Relaxed surfaces of GeNi3 (Pm-3m)

Miller indices refer to the conventional cell with roughly a = 3.5 Å. A slab's termination, or an adsorbate's site, needn't be the most stable one. Unless it was free, the lattice is the bulk crystal's, which may come from another functional.

A (311) slab (10 Ge and 30 Ni atoms, net moment 4.8 μB), relaxed in r2SCAN:
40
Lattice="4.996 0 0 2.498 8.2848 0 0 0 23.5663" pbc="T T F"
Ni 4.996 3.757 7.137
Ge 2.498 3.919 7.059
Ni 3.74 7.962 7.188
Ni 6.252 7.962 7.188
Ni 2.498 1.673 7.923
Ge 4.996 1.535 7.977
Ni 3.744 5.675 8.035
Ni 6.248 5.675 8.035
Ni 1.248 3.406 9.17
Ni 3.747 3.406 9.17
Ni 2.498 7.492 9.176
Ge 4.996 7.529 9.157
Ni 1.251 1.129 10.116
Ni 3.745 1.129 10.116
Ge 2.498 5.257 10.178
Ni 4.996 5.296 10.181
Ni 2.498 2.978 11.287
Ge 4.996 3.002 11.278
Ni 3.747 7.16 11.273
Ni 6.245 7.16 11.273
Ge 2.498 0.764 12.288
Ni 4.996 0.788 12.279
Ni 3.747 4.891 12.293
Ni 6.245 4.891 12.293
Ni 1.247 2.636 13.45
Ni 3.749 2.636 13.45
Ge 2.498 6.794 13.388
Ni 4.996 6.754 13.385
Ni 1.25 0.36 14.396
Ni 3.746 0.36 14.396
Ge 4.996 4.522 14.409
Ni 2.498 4.559 14.39
Ni 3.744 6.376 15.531
Ni 6.248 6.376 15.531
Ni 4.996 2.092 15.643
Ge 2.498 2.231 15.589
Ni 2.498 0.009 16.429
Ni 1.256 4.089 16.378
Ni 3.74 4.089 16.378
Ge 2.498 8.132 16.507

A (221) slab (18 Ge and 54 Ni atoms, net moment 9.8 μB), relaxed in r2SCAN:
72
Lattice="4.996 0 0 0 14.9879 0 0 0 24.578" pbc="T T F"
Ge 2.498 13.98 7.074
Ni 0 14.091 7.085
Ni 1.25 4.469 7.722
Ni 3.746 4.469 7.722
Ni 1.232 12.037 7.669
Ni 3.764 12.037 7.669
Ge 2.498 2.44 8.119
Ge 0 9.97 8.053
Ni 0 2.451 8.217
Ni 2.498 10.014 8.22
Ni 1.268 0.408 8.705
Ni 3.728 0.408 8.705
Ni 1.237 7.984 8.76
Ni 3.759 7.984 8.76
Ge 2.498 5.961 9.148
Ni 0 5.858 9.29
Ge 0 13.327 9.387
Ni 2.498 13.303 9.421
Ni 1.253 3.755 9.955
Ni 3.743 3.755 9.955
Ni 1.241 11.233 9.966
Ni 3.754 11.233 9.966
Ge 0 1.65 10.53
Ni 2.498 1.667 10.498
Ni 0 9.157 10.526
Ge 2.498 9.16 10.521
Ni 1.253 7.059 11.072
Ni 3.743 7.059 11.072
Ni 1.247 14.588 11.127
Ni 3.749 14.588 11.127
Ge 0 5.007 11.688
Ni 2.498 5.009 11.65
Ni 0 12.505 11.731
Ge 2.498 12.501 11.746
Ni 1.249 2.914 12.289
Ni 3.747 2.914 12.289
Ni 1.249 10.408 12.289
Ni 3.747 10.408 12.289
Ge 0 8.316 12.832
Ni 2.498 8.312 12.847
Ni 0 0.82 12.928
Ge 2.498 0.822 12.89
Ni 1.251 6.228 13.451
Ni 3.745 6.228 13.451
Ni 1.245 13.758 13.506
Ni 3.751 13.758 13.506
Ge 2.498 4.179 14.048
Ni 0 4.162 14.08
Ge 0 11.657 14.057
Ni 2.498 11.66 14.052
Ni 1.245 2.074 14.623
Ni 3.751 2.074 14.623
Ni 1.256 9.584 14.612
Ni 3.739 9.584 14.612
Ni 0 7.514 15.157
Ge 2.498 7.489 15.191
Ni 2.498 14.958 15.288
Ge 0 14.855 15.43
Ni 1.261 12.833 15.818
Ni 3.735 12.833 15.818
Ni 1.23 5.42 15.873
Ni 3.766 5.42 15.873
Ni 2.498 3.378 16.361
Ni 0 10.803 16.358
Ge 0 3.389 16.459
Ge 2.498 10.847 16.525
Ni 1.248 1.359 16.856
Ni 3.748 1.359 16.856
Ni 1.266 8.78 16.909
Ni 3.73 8.78 16.909
Ni 2.498 6.725 17.493
Ge 0 6.837 17.504

A (211) slab (8 Ge and 24 Ni atoms, net moment 3.5 μB), relaxed in r2SCAN with the first 12 atoms held:
32
Lattice="4.996 0 0 0 6.1188 0 0 0 24.7966" pbc="T T F"
Ni 1.249 2.04 10.596
Ni 3.747 2.04 10.596
Ge 0 4.079 11.317
Ni 2.498 4.079 11.317
Ni 1.249 0 12.038
Ni 3.747 0 12.038
Ni 0 2.04 12.759
Ge 2.498 2.04 12.759
Ni 1.249 4.079 13.48
Ni 3.747 4.079 13.48
Ge 0 0 14.201
Ni 2.498 0 14.201
Ge 2.498 4.263 7.076
Ni 0 4.134 7.154
Ni 1.264 0.056 7.798
Ni 3.732 0.056 7.798
Ni 2.498 2.136 8.324
Ge 0 2.027 8.352
Ni 1.247 4.078 9.193
Ni 3.749 4.078 9.193
Ni 0 0.002 9.901
Ge 2.498 0.031 9.883
Ni 1.247 2.018 14.936
Ni 3.749 2.018 14.936
Ni 0 4.055 15.591
Ge 2.498 4.094 15.611
Ni 1.234 6.077 16.392
Ni 3.762 6.077 16.392
Ni 2.498 1.941 17.051
Ge 0 1.875 17.173
Ni 1.219 3.914 17.617
Ni 3.777 3.914 17.617
